Relaxed structures from a DFT study of these cases:
- an O vacancy with added N near the interface of amorphous Al2O3 on amorphous In3GaZn2O8
- an O vacancy near the interface of amorphous Al2O3 on amorphous In3GaZn2O8

They can include metastable forms and reference structures, such as a clean host or a free molecule. Learned potentials proposed many of the starting structures, and made any amorphous part.

A periodic cell (Al52Ga10In30NO157Zn20, charge +1, net moment 2 μB), relaxed in r2SCAN:
270
Lattice="11 0 0 0 11 0 0 0 26.1985" pbc="T T T"
O 0.381 10.123 0.189
In 8.311 3.493 0.308
O 7.534 9.445 0.251
In 2.541 3.747 0.596
O 5.579 7.106 0.61
Zn 6.903 0.2 0.829
Zn 3.574 0.366 0.764
Ga 5.742 5.216 1.049
O 9.266 5.175 0.978
In 3.501 7.439 1.086
In 9.399 9.141 1.111
O 5.968 3.167 1.154
O 1.354 7.762 1.174
O 3.86 5.198 1.412
In 0.117 6.055 1.417
Zn 0.047 2.479 1.568
O 9.182 2.251 1.705
O 3.289 9.693 1.717
O 3.302 2.058 1.906
Zn 1.35 9.743 1.939
O 1.044 4.007 2.268
O 9.427 7.498 2.423
O 5.848 0.105 2.461
O 0.861 0.831 2.542
O 8.846 10.551 2.579
Zn 8.467 5.715 2.665
In 5.328 2.126 2.808
O 6.539 5.605 2.762
O 3.975 7.267 3.15
Ga 2.341 1.56 3.446
Zn 4.113 5.182 3.399
Ga 10.337 0.144 3.481
Zn 8.868 2.752 3.516
In 4.316 9.486 3.531
O 0.574 6.535 3.623
O 0.23 9.47 3.606
O 7.164 1.981 3.945
O 9.444 4.526 4.01
Ga 10.186 7.749 4.119
O 4.701 3.533 4.237
Zn 2.333 7.137 4.249
O 6.162 8.938 4.236
In 7.278 10.71 4.161
O 3.568 0.405 4.262
In 0.646 4.454 4.313
In 6.415 6.888 4.546
O 10.034 1.522 4.617
O 2.654 5.309 4.823
O 1.775 2.59 4.867
O 8.534 7.143 5.034
O 2.975 8.733 5.18
Zn 1.198 9.492 5.316
In 6.351 2.883 5.643
O 8.838 10.171 5.596
O 6.856 4.99 5.693
O 10.852 8.124 5.894
Zn 4.33 0.519 6.027
O 6.378 0.524 6.011
In 8.96 5.039 6.045
In 3.194 3.86 6.119
O 0.1 4.833 6.328
O 5.189 6.947 6.273
In 9.146 1.048 6.48
Zn 1.205 1.563 6.468
O 4.556 2.375 6.642
O 8.18 2.974 6.782
In 8.87 8.429 6.846
O 1.304 10.643 6.807
Zn 0.403 6.581 7.039
In 3.892 8.279 7.074
Zn 5.868 5.483 7.314
O 10.677 1.784 7.576
O 4.321 10.331 7.609
O 2.137 2.856 7.678
O 9.373 6.466 7.656
O 1.793 7.787 7.84
O 7.166 8.798 8.01
In 6.432 10.813 8.031
O 4.196 4.721 8.094
Ga 0.916 9.491 8.153
O 8.353 0.588 8.43
In 3.994 2.583 8.706
O 10.171 9.202 8.779
In 7.807 2.802 8.872
O 6.857 4.857 8.942
O 5.951 1.75 8.977
In 0.4 3.039 8.989
Zn 8.673 5.638 9.25
O 4.355 8.045 9.195
O 9.521 3.903 9.687
Zn 2.326 7.545 9.768
O 1.769 9.727 9.787
In 3.887 10.143 9.786
In 6.546 8.15 9.878
O 3.231 1.14 10.031
In 4.871 5.237 10.04
In 9.293 0.124 10.206
O 1.821 3.691 10.349
Ga 10.173 8.089 10.316
O 6.005 10.173 10.271
O 8.521 7.227 10.425
O 10.828 1.471 10.475
O 0.566 6.944 10.555
Zn 1.45 0.47 10.666
O 4.626 3.309 10.772
O 8.004 1.768 10.906
Zn 6.031 1.883 10.99
O 3.233 6.319 11.019
O 6.026 6.542 11.196
O 9.9 9.53 11.54
Ga 2.982 2.715 11.555
In 1.47 5.305 11.665
In 9.427 3.03 11.799
O 3.636 9.478 11.915
Zn 7.894 6.365 12.15
In 4.47 7.469 12.338
Zn 5.475 10.352 12.319
O 2.087 1.265 12.351
O 7.962 4.479 12.541
O 10.857 4.35 12.557
O 5.322 1.217 12.657
O 2.793 4.073 12.824
O 6.156 8.656 12.773
O 10.001 1.494 13.314
Ga 9.923 8.893 13.31
O 8.625 7.577 13.508
Ga 0.821 1.374 13.639
In 2.419 9.421 13.614
O 0.598 8.192 13.717
O 3.33 7.519 14.003
N 5.62 3.928 14.17
Al 7.635 4.173 14.25
Ga 6.053 1.507 14.285
Al 0.048 4.222 14.291
Zn 3.684 4.291 14.433
O 7.652 2.392 14.533
In 7.107 8.653 14.594
O 1.215 10.839 14.56
O 0.889 2.777 14.801
O 1.19 5.439 14.783
O 9.392 9.905 14.808
O 6.44 10.684 14.781
O 9.424 4.508 14.965
Al 0.766 7.101 15.113
In 9.165 1.065 15.257
O 7.229 5.633 15.332
O 3.12 9.448 15.664
O 3.982 5.785 15.84
Al 8.921 5.949 15.938
O 10.155 7.248 15.891
Al 3.643 7.681 15.857
O 5.606 7.697 15.902
O 5.255 1.593 16.012
O 2.942 3.531 16.262
Al 9.72 8.964 16.334
Al 1.815 10.486 16.263
Al 5.704 5.864 16.362
O 1.935 7.126 16.405
Al 6.179 0.114 16.496
Al 2.197 5.259 16.522
Al 1.177 2.606 16.59
O 8.018 8.504 16.611
O 10.335 2.029 16.762
O 7.894 0.38 16.887
O 2.04 1.105 16.868
O 0.259 9.706 16.938
Al 4.467 2.892 16.976
O 0.524 4.268 17.109
O 5.684 4.192 17.182
O 5.473 9.829 17.42
Al 9.741 3.565 17.476
O 8.844 5.141 17.505
Al 6.484 8.251 17.496
O 7.987 2.885 17.871
O 6.591 6.403 17.941
O 3.931 7.749 17.873
Al 7.217 4.47 18.096
O 2.567 10.221 18.205
O 2.479 5.305 18.319
Al 7.923 1.244 18.423
Al 4.071 9.396 18.383
O 4.146 2.039 18.464
Al 2.497 1.096 18.719
Al 0.81 9.603 18.68
O 1.382 2.554 18.763
Al 2.684 6.949 18.849
Al 1.094 4.381 19.045
O 6.427 0.603 19.151
O 1.31 7.989 19.173
O 6.801 8.541 19.248
O 10.134 3.478 19.263
O 10.129 9.09 19.287
O 9.309 0.887 19.447
O 0.01 5.734 19.495
O 0.782 0.204 19.562
Al 10.864 1.849 19.569
Al 7.191 6.812 19.687
O 7.46 4.761 19.86
Al 10.649 7.433 19.928
Al 5.026 1.545 19.955
Al 9.402 5.042 20.021
O 8.899 6.815 20.046
O 4.508 9.373 20.156
Al 6.355 9.977 20.316
Al 9.458 10.336 20.299
O 3.328 0.862 20.401
O 3.421 6.773 20.465
O 1.86 4.283 20.832
O 5.879 2.845 20.929
O 5.909 6.406 20.866
O 7.946 10.197 21.097
O 0.438 1.905 21.287
Al 6.087 4.656 21.297
Al 4.787 7.764 21.264
O 5.544 0.371 21.397
Al 0.934 0.19 21.488
Al 3.763 10.471 21.507
Al 2.934 5.497 21.566
O 0.113 7.437 21.645
O 2.052 9.82 21.559
O 9.746 4.681 21.73
O 10.396 10.399 21.764
O 6.137 8.778 21.959
Al 1.4 3.101 22.064
O 4.345 4.579 22.17
Al 6.421 1.708 22.257
Al 1.682 8.148 22.389
Al 0.129 5.766 22.555
O 3.613 8.259 22.567
O 8.115 2.149 22.678
O 1.912 6.309 22.742
Al 7.544 9.496 22.668
O 7.142 4.781 22.807
Al 8.702 3.879 22.907
O 2.785 2.4 22.964
O 0.692 4.069 23.291
O 3.951 10.891 23.322
O 1.002 0.422 23.449
Al 4.128 3.42 23.502
O 8.978 8.85 23.483
Al 10.447 9.967 23.457
O 7.021 10.981 23.634
O 5.566 2.378 23.674
Al 2.637 0.883 23.889
O 0.744 8.791 23.875
O 10.123 5.946 23.995
O 5.002 6.385 24.073
Al 8.353 1.227 24.227
Al 6.55 5.706 24.228
Al 4.12 7.845 24.194
Al 5.372 10.733 24.379
O 9.284 3.48 24.545
Al 9.289 7.364 24.485
O 9.794 0.279 24.569
O 7.572 7.051 24.833
O 5.367 9.028 24.812
Al 10.981 4.081 24.892
Al 0.486 0.698 25.347
O 3.998 3.392 25.28
O 2.807 8.024 25.342
O 2.314 0.759 25.573
Al 5.667 2.578 25.595
O 6.575 4.545 25.565
Al 1.016 8.436 25.643
O 7.433 1.742 25.651
O 5.162 0.735 25.831
O 0.363 2.447 25.802
Al 6.547 8.153 25.818
O 10.244 7.841 25.877
O 1.049 5.026 25.966

A periodic cell (Al52Ga10In30NO157Zn20, charge +1, net moment 2 μB), relaxed in r2SCAN:
270
Lattice="11 0 0 0 11 0 0 0 26.1985" pbc="T T T"
O 7.555 9.475 0.236
O 0.363 10.061 0.199
In 8.242 3.513 0.434
In 2.561 3.716 0.649
O 5.549 7.148 0.634
Zn 6.998 0.247 0.834
Zn 3.645 0.307 0.783
O 9.239 5.175 1.016
Ga 5.734 5.254 1.061
In 3.467 7.423 1.1
In 9.404 9.095 1.092
O 5.989 3.172 1.163
O 1.318 7.713 1.166
O 3.858 5.191 1.414
In 0.108 5.997 1.447
Zn 0.054 2.405 1.633
O 9.188 2.217 1.724
O 3.278 9.645 1.731
O 3.301 2.012 1.904
Zn 1.342 9.702 1.956
O 1.038 3.961 2.281
O 5.857 0.098 2.412
O 9.421 7.479 2.414
O 0.854 0.759 2.558
O 8.837 10.524 2.555
Zn 8.454 5.718 2.719
In 5.328 2.101 2.803
O 6.525 5.594 2.767
O 3.935 7.215 3.161
Ga 2.343 1.499 3.445
Zn 4.099 5.158 3.415
Ga 10.31 0.08 3.507
Zn 8.868 2.701 3.548
O 0.536 6.471 3.628
O 0.206 9.41 3.604
In 4.279 9.421 3.561
O 7.155 1.946 3.948
O 9.425 4.482 4.028
Ga 10.16 7.705 4.125
In 7.248 10.666 4.137
O 4.68 3.499 4.225
O 6.143 8.893 4.208
O 3.576 0.357 4.259
In 0.615 4.393 4.343
Zn 2.293 7.079 4.263
O 10.029 1.471 4.634
In 6.38 6.851 4.574
O 1.751 2.527 4.849
O 2.611 5.253 4.823
O 8.507 7.083 5.016
O 2.942 8.676 5.172
Zn 1.163 9.426 5.311
In 6.327 2.845 5.64
O 8.822 10.112 5.558
O 6.811 4.951 5.719
O 10.828 8.051 5.896
Zn 4.304 0.467 6.044
O 6.359 0.471 6.003
In 3.165 3.801 6.105
In 8.917 4.99 6.061
O 5.131 6.901 6.274
Zn 1.184 1.448 6.425
O 0.06 4.734 6.384
In 9.075 0.987 6.474
O 4.542 2.333 6.635
O 8.158 2.932 6.791
In 8.835 8.384 6.848
O 1.367 10.547 6.803
Zn 0.362 6.507 7.074
In 3.817 8.219 7.084
Zn 5.79 5.441 7.333
O 10.67 1.56 7.58
O 2.092 2.764 7.615
O 4.275 10.276 7.632
O 9.322 6.415 7.652
O 1.758 7.702 7.85
O 7.109 8.743 8.001
In 6.37 10.747 8.028
O 4.127 4.672 8.123
Ga 0.874 9.402 8.123
O 8.264 0.573 8.428
In 3.929 2.54 8.686
O 10.117 9.13 8.709
In 0.293 2.999 8.845
In 7.69 2.765 8.871
O 5.855 1.664 8.998
O 6.777 4.814 8.973
Zn 8.595 5.603 9.241
O 4.272 7.962 9.195
O 9.454 3.862 9.643
Zn 2.31 7.508 9.829
In 6.432 8.062 9.848
O 1.701 9.652 9.776
In 3.819 10.073 9.81
O 3.101 1.08 10.019
In 4.805 5.192 10.09
In 9.162 0.099 10.211
O 1.732 3.568 10.21
Ga 10.107 8.039 10.258
O 5.947 10.09 10.316
O 8.452 7.185 10.417
O 10.701 1.469 10.494
O 0.502 6.875 10.472
Zn 1.25 0.353 10.598
O 4.534 3.233 10.773
O 7.908 1.766 10.936
Zn 5.941 1.831 11.009
O 3.172 6.24 11.137
O 5.943 6.528 11.264
Ga 2.852 2.48 11.4
In 1.381 5.176 11.477
O 9.844 9.501 11.481
In 9.393 3.025 11.726
O 3.604 9.34 11.903
Zn 7.793 6.379 12.146
O 1.959 0.998 12.339
Zn 5.4 10.221 12.3
O 10.79 4.369 12.537
O 7.94 4.488 12.583
O 5.274 1.122 12.699
O 2.527 3.751 12.674
In 4.393 7.189 12.665
O 5.934 8.577 13.049
Ga 9.911 8.868 13.243
O 9.941 1.603 13.415
O 8.596 7.587 13.491
In 2.39 9.633 13.526
O 0.615 8.3 13.561
Ga 0.759 1.362 13.657
Al 0.127 4.236 14.239
O 2.96 7.641 14.163
Ga 6.053 1.486 14.277
Al 7.938 4.246 14.297
N 4.485 5.457 14.28
Zn 3.163 3.954 14.353
O 7.522 2.556 14.599
In 7.199 8.735 14.622
O 1.337 5.404 14.733
O 1.19 10.894 14.665
O 0.988 2.797 14.802
O 9.411 9.9 14.785
Al 1.156 7.177 14.855
O 6.593 10.782 14.876
O 9.57 4.571 15.016
In 9.078 1.068 15.277
O 7.35 5.642 15.305
O 4.234 5.93 15.586
O 10.418 7.265 15.736
O 3.225 9.588 15.689
Al 9.066 6.104 15.946
Al 3.673 7.848 15.923
O 5.251 1.673 16.018
O 5.724 7.792 15.964
Al 9.916 8.924 16.243
O 2.992 3.678 16.283
Al 5.909 5.979 16.346
Al 1.889 10.554 16.31
O 2.04 7.07 16.428
Al 6.202 0.223 16.581
Al 1.129 2.599 16.622
Al 2.003 5.262 16.601
O 8.232 8.357 16.616
O 10.328 2.076 16.735
O 2.111 1.187 16.893
O 7.933 0.43 16.955
Al 4.514 3.009 16.997
O 0.351 9.737 16.964
O 0.519 4.293 17.084
O 5.729 4.319 17.153
O 5.557 9.867 17.449
Al 9.753 3.622 17.464
O 8.903 5.221 17.489
Al 6.652 8.326 17.517
O 8.011 2.962 17.87
O 3.955 7.788 17.864
O 6.68 6.471 17.962
Al 7.266 4.56 18.104
O 2.634 10.287 18.227
O 2.478 5.32 18.348
Al 4.132 9.436 18.39
Al 7.961 1.331 18.468
O 4.191 2.172 18.494
Al 2.552 1.173 18.744
Al 0.86 9.658 18.713
O 1.4 2.609 18.767
Al 2.71 6.977 18.855
O 6.438 0.692 19.117
Al 1.113 4.409 19.135
O 10.177 3.526 19.243
O 1.355 8.035 19.179
O 6.879 8.604 19.269
O 10.182 9.146 19.317
O 9.344 0.95 19.475
O 0.039 5.793 19.466
O 0.825 0.263 19.576
Al 10.895 1.895 19.601
Al 7.236 6.866 19.732
O 7.506 4.825 19.865
Al 10.685 7.486 19.937
Al 5.078 1.637 19.987
Al 9.436 5.091 20.006
O 8.943 6.866 20.071
O 4.541 9.41 20.158
Al 6.377 10.032 20.331
Al 9.486 10.385 20.314
O 3.37 0.942 20.402
O 3.438 6.799 20.477
O 1.859 4.326 20.886
O 5.934 6.451 20.88
O 5.948 2.894 20.977
O 7.966 10.274 21.097
O 0.47 1.948 21.307
Al 6.131 4.694 21.341
Al 4.805 7.805 21.287
O 5.58 0.432 21.371
Al 0.964 0.23 21.527
Al 3.802 10.549 21.492
Al 2.949 5.545 21.61
O 2.095 9.865 21.553
O 9.845 4.673 21.664
O 0.142 7.476 21.652
O 10.422 10.44 21.778
O 6.154 8.839 21.958
Al 1.396 3.142 22.122
O 4.364 4.619 22.186
Al 6.518 1.72 22.332
Al 1.697 8.191 22.402
Al 0.105 5.796 22.56
O 3.614 8.258 22.584
O 8.182 2.317 22.707
Al 7.537 9.606 22.68
O 7.182 4.89 22.841
O 1.887 6.324 22.782
O 2.791 2.456 23.011
Al 8.819 4.127 23.007
O 3.993 10.942 23.294
O 1.052 0.466 23.445
O 0.647 4.085 23.356
Al 4.154 3.465 23.529
O 8.951 8.905 23.483
Al 10.419 9.992 23.465
O 7.002 0.102 23.571
O 5.594 2.444 23.692
O 9.796 5.899 23.793
Al 2.683 0.909 23.907
O 0.739 8.83 23.871
O 4.963 6.397 24.104
Al 4.112 7.875 24.221
Al 8.575 1.546 24.285
Al 6.526 5.758 24.263
Al 9.204 7.385 24.444
Al 5.406 10.782 24.369
O 9.844 0.335 24.575
O 9.347 3.365 24.62
O 5.353 9.075 24.818
O 7.513 7.117 24.86
Al 0.072 3.855 24.988
O 3.999 3.392 25.307
O 2.782 8.018 25.347
Al 0.555 0.604 25.369
O 2.37 0.625 25.575
Al 5.678 2.58 25.6
O 6.58 4.594 25.591
Al 0.996 8.402 25.637
O 7.464 1.784 25.661
O 5.186 0.763 25.826
O 10.236 7.781 25.803
O 0.471 2.331 25.87
Al 6.514 8.211 25.855
O 1.018 4.959 25.982

A periodic cell (Al52Ga10In30NO157Zn20, charge +1, net moment 2 μB), relaxed in r2SCAN:
270
Lattice="11 0 0 0 11 0 0 0 26.1985" pbc="T T T"
O 7.54 9.478 0.249
O 0.332 10.07 0.209
In 8.225 3.52 0.416
In 2.552 3.741 0.646
O 5.529 7.154 0.597
Zn 6.94 0.244 0.814
Zn 3.603 0.338 0.781
O 9.226 5.186 0.995
Ga 5.725 5.272 1.043
In 3.46 7.449 1.101
In 9.396 9.11 1.086
O 5.981 3.199 1.152
O 1.312 7.734 1.161
O 3.851 5.213 1.415
In 0.09 6.029 1.429
Zn 0.042 2.426 1.631
O 9.176 2.237 1.715
O 3.278 9.665 1.728
O 3.299 2.038 1.915
Zn 1.344 9.718 1.954
O 1.042 3.974 2.277
O 5.845 0.115 2.426
O 9.445 7.492 2.413
O 0.865 0.792 2.552
O 8.855 10.527 2.569
O 6.526 5.631 2.748
Zn 8.458 5.733 2.703
In 5.336 2.127 2.796
O 3.946 7.25 3.159
Zn 4.129 5.184 3.413
Ga 10.331 0.101 3.497
Ga 2.338 1.537 3.465
Zn 8.872 2.733 3.539
O 0.57 6.509 3.622
O 0.242 9.441 3.625
In 4.296 9.449 3.556
O 7.168 1.966 3.94
O 9.443 4.513 4.002
Ga 10.198 7.738 4.122
In 7.264 10.693 4.132
O 4.709 3.524 4.217
O 6.165 8.909 4.191
O 3.524 0.348 4.267
In 0.647 4.43 4.319
Zn 2.317 7.119 4.277
O 10.069 1.511 4.606
In 6.414 6.877 4.569
O 2.654 5.292 4.825
O 1.782 2.57 4.894
O 8.545 7.122 5.018
O 2.976 8.698 5.211
Zn 1.212 9.487 5.337
In 6.323 2.851 5.637
O 8.834 10.159 5.569
O 6.847 4.972 5.691
O 10.863 8.108 5.906
Zn 4.274 0.467 6.038
O 6.303 0.473 5.951
In 8.957 5.007 6.042
In 3.168 3.879 6.16
O 0.101 4.806 6.321
O 5.211 6.948 6.314
In 9.187 1.034 6.457
Zn 1.219 1.557 6.505
O 4.499 2.346 6.603
O 8.183 2.941 6.736
In 8.872 8.41 6.833
O 1.338 10.625 6.84
Zn 0.398 6.55 7.042
In 3.882 8.237 7.121
Zn 5.886 5.468 7.332
O 10.692 1.747 7.617
O 9.377 6.442 7.647
O 4.293 10.276 7.636
O 2.126 2.868 7.747
O 1.813 7.726 7.858
O 7.18 8.752 8.028
In 6.422 10.751 7.955
O 4.203 4.707 8.104
Ga 0.961 9.442 8.166
O 8.337 0.554 8.35
In 4.015 2.542 8.677
In 7.801 2.758 8.825
O 10.198 9.189 8.777
O 5.949 1.694 8.861
O 6.882 4.787 8.932
In 0.429 2.966 9.075
Zn 8.677 5.601 9.23
O 4.327 8.011 9.335
O 9.534 3.857 9.675
Zn 2.376 7.454 9.79
O 1.799 9.632 9.826
In 3.922 10.11 9.846
O 3.172 1.074 10.019
In 6.605 8.214 9.96
In 9.269 0.04 10.108
In 4.926 5.129 10.069
O 6.025 10.262 10.22
Ga 10.201 8.062 10.3
O 8.557 7.199 10.411
O 10.783 1.399 10.501
O 1.87 3.541 10.548
O 0.583 6.886 10.504
Zn 1.343 0.313 10.684
O 4.668 3.177 10.697
O 7.981 1.673 10.84
Zn 6.025 1.538 10.86
O 3.227 6.162 11.173
O 6.049 6.488 11.16
Ga 3.104 2.361 11.483
O 9.934 9.501 11.526
In 1.357 5.261 11.614
In 9.354 2.943 11.728
O 3.707 9.521 12.032
Zn 7.894 6.367 12.099
In 4.514 7.537 12.213
O 2.001 1.055 12.371
O 10.838 4.157 12.466
O 7.97 4.489 12.523
O 5.217 1.245 12.615
O 6.284 8.621 12.598
Zn 5.536 10.385 12.754
O 3.282 3.478 13.036
Ga 9.932 8.903 13.29
O 9.917 1.554 13.392
O 8.696 7.508 13.51
O 0.664 8.277 13.649
In 2.398 9.536 13.604
Ga 0.755 1.371 13.665
N 4.404 3.82 13.712
O 3.507 7.398 14.026
Ga 5.602 2.263 14.093
O 1.311 5.557 14.068
Al 0.111 4.245 14.184
Al 7.931 4.291 14.244
Zn 3.455 5.447 14.207
O 7.397 2.638 14.515
In 7.126 8.532 14.522
O 6.343 10.46 14.633
O 1.167 10.874 14.633
O 1.005 2.852 14.716
O 9.37 9.892 14.798
O 9.556 4.681 14.935
Al 0.838 7.051 14.919
In 8.98 1.136 15.211
O 7.227 5.614 15.266
O 3.047 9.387 15.638
O 5.131 1.62 15.834
O 10.294 7.247 15.781
O 5.645 7.685 15.917
Al 8.904 6.139 15.964
Al 3.662 7.684 15.956
O 4.03 5.816 16.076
Al 6.051 0.116 16.218
O 1.935 6.92 16.25
Al 9.811 8.928 16.264
Al 1.799 10.504 16.3
O 2.92 3.543 16.435
Al 5.767 5.843 16.398
Al 1.231 2.67 16.52
O 10.326 2.127 16.606
O 8.152 8.227 16.572
O 7.743 0.417 16.759
Al 2.347 5.203 16.785
O 2 1.133 16.887
Al 4.467 2.88 16.956
O 0.586 4.352 17.012
O 0.274 9.694 16.963
O 5.738 4.145 17.148
O 5.484 9.86 17.336
Al 9.785 3.62 17.418
O 8.836 5.166 17.445
Al 6.55 8.276 17.457
O 8.036 2.878 17.839
O 6.587 6.402 17.948
O 3.845 7.805 17.889
Al 7.246 4.437 18.093
O 2.584 10.253 18.189
Al 7.882 1.226 18.348
O 4.197 2.002 18.443
Al 4.11 9.454 18.377
O 2.49 5.35 18.522
Al 2.505 1.143 18.723
Al 0.813 9.632 18.704
O 1.394 2.607 18.802
Al 2.7 7.011 18.992
O 6.446 0.599 19.168
O 10.168 3.518 19.204
Al 1.07 4.401 19.155
O 1.304 8.02 19.196
O 6.812 8.574 19.205
O 9.315 0.886 19.342
O 10.129 9.114 19.298
O 10.977 5.779 19.45
O 0.789 0.239 19.556
Al 10.86 1.873 19.554
Al 7.175 6.83 19.682
O 7.476 4.765 19.845
Al 10.626 7.462 19.937
Al 5.052 1.559 19.977
Al 9.387 5.065 19.998
O 8.878 6.839 20.055
O 4.519 9.393 20.149
Al 6.358 10.011 20.306
Al 9.45 10.376 20.281
O 3.322 0.901 20.406
O 3.407 6.819 20.586
O 1.787 4.346 20.933
O 5.897 6.414 20.855
O 5.895 2.857 20.958
O 7.944 10.244 21.082
O 0.408 1.931 21.283
Al 6.098 4.66 21.321
Al 4.805 7.785 21.335
O 5.54 0.392 21.393
Al 0.933 0.22 21.487
O 2.043 9.844 21.54
Al 3.763 10.503 21.504
O 0.118 7.444 21.645
O 9.812 4.652 21.656
Al 2.912 5.525 21.67
O 10.386 10.437 21.749
O 6.159 8.804 21.955
Al 1.331 3.117 22.12
O 4.331 4.587 22.198
Al 6.484 1.7 22.31
Al 1.67 8.184 22.406
Al 0.084 5.778 22.559
O 3.599 8.331 22.594
O 8.144 2.305 22.694
Al 7.528 9.596 22.673
O 7.149 4.873 22.82
O 1.864 6.336 22.832
O 2.733 2.433 23.008
Al 8.782 4.107 22.994
O 3.951 10.94 23.306
O 0.995 0.444 23.434
O 0.611 4.074 23.361
Al 10.414 10.015 23.447
Al 4.114 3.416 23.516
O 8.947 8.913 23.483
O 6.995 0.098 23.571
O 5.559 2.405 23.684
O 9.777 5.895 23.79
Al 2.625 0.885 23.899
O 0.713 8.83 23.868
O 4.964 6.456 24.023
Al 6.504 5.773 24.23
Al 4.101 7.92 24.221
Al 8.522 1.523 24.272
Al 9.199 7.389 24.435
Al 5.381 10.812 24.361
O 9.808 0.336 24.578
O 9.308 3.363 24.611
O 7.502 7.123 24.844
O 5.347 9.106 24.821
Al 0.031 3.865 24.991
O 3.976 3.395 25.297
O 2.773 8.042 25.348
Al 0.504 0.615 25.38
O 2.322 0.63 25.572
Al 5.658 2.596 25.592
O 6.544 4.605 25.561
Al 0.981 8.412 25.631
O 7.431 1.79 25.657
O 5.159 0.776 25.835
O 10.226 7.776 25.806
Al 6.508 8.222 25.836
O 0.431 2.341 25.869
O 0.995 4.965 25.981
